Relaxed structures: Si0.03125Ge0.96875/Si0.25Ge0.75 on Ge(001)

Each layer is strained to the substrate's lattice, and an alloy is one quasirandom cell.

A superlattice of the two layers (Ge84Si12), relaxed in r2SCAN:
96
Lattice="7.9903 0 0 0 7.9903 0 0 0 33.56" pbc="T T T"
Ge 3.999 0.021 0.701
Ge 3.999 3.972 0.701
Ge 7.987 3.996 0.72
Si 7.986 7.989 0.72
Ge 6.016 0.005 2.1
Ge 2.002 3.995 2.119
Ge 5.989 3.989 2.127
Ge 1.974 7.989 2.091
Ge 1.994 1.991 3.519
Ge 5.997 1.991 3.529
Ge 1.997 5.999 3.519
Ge 5.994 5.999 3.52
Ge 0.002 1.998 4.937
Ge 3.994 1.993 4.932
Ge 0 5.992 4.932
Ge 3.995 5.996 4.931
Ge 3.994 0 6.346
Ge 0.001 3.996 6.345
Ge 3.994 3.995 6.347
Ge 0.001 7.989 6.344
Ge 1.997 -0.001 7.754
Ge 5.993 0 7.754
Ge 1.993 3.996 7.761
Ge 5.998 3.995 7.761
Ge 1.993 1.993 9.169
Ge 5.998 1.993 9.17
Ge 1.993 5.997 9.169
Ge 5.998 5.997 9.17
Ge 0.001 1.97 10.594
Ge 3.995 1.997 10.571
Ge 0.001 6.021 10.594
Ge 3.994 5.993 10.571
Si 0.001 0 11.978
Ge 3.995 0 11.979
Ge 0.001 3.995 11.98
Ge 3.995 3.995 11.981
Ge 1.969 0.002 13.365
Ge 6.022 0.001 13.36
Ge 1.996 3.993 13.392
Ge 5.995 3.995 13.388
Ge 1.992 1.991 14.798
Ge 5.998 1.991 14.785
Ge 1.988 6 14.788
Ge 6.002 6 14.785
Ge 4.002 1.99 16.199
Ge 7.983 1.994 16.209
Ge 3.996 6.001 16.189
Ge 7.989 5.997 16.212
Ge 7.983 0.003 17.63
Ge 4.001 4.001 17.601
Ge 7.984 3.993 17.613
Ge 4.003 7.985 17.617
Ge 2.002 0.008 19.023
Ge 1.998 3.99 19.007
Ge 5.992 4.019 19.031
Ge 5.988 7.969 19.055
Ge 2.022 2.005 20.441
Ge 5.968 2.011 20.442
Ge 1.992 5.988 20.406
Si 5.996 5.982 20.415
Si 3.997 2.03 21.815
Ge 7.989 2.003 21.845
Ge 4.017 5.96 21.78
Ge 7.966 5.986 21.806
Ge 4.004 0.019 23.14
Si 0.017 4.009 23.193
Si 3.976 3.979 23.163
Si 7.982 7.976 23.17
Si 2.004 4 24.497
Ge 5.984 4.023 24.525
Ge 1.978 7.984 24.518
Ge 6.013 7.961 24.549
Ge 1.993 2.03 25.889
Ge 5.997 2.003 25.913
Ge 2.025 5.96 25.905
Si 5.967 5.986 25.928
Ge 0 2.008 27.313
Ge 3.995 2.004 27.303
Si 4.018 5.986 27.273
Ge 7.967 5.982 27.281
Ge 4.006 4.032 28.682
Ge 7.982 4.002 28.716
Ge 4 7.953 28.664
Ge 7.987 7.983 28.698
Ge 2.005 4.003 30.094
Ge 5.988 4.024 30.128
Ge 2.009 7.984 30.084
Ge 5.983 7.963 30.109
Ge 2.03 1.993 31.501
Ge 5.961 1.992 31.51
Ge 1.995 5.998 31.497
Si 5.995 6 31.496
Ge 0.001 1.97 32.897
Si 3.995 1.997 32.887
Ge 4.023 5.992 32.868
Ge 7.962 6.019 32.888
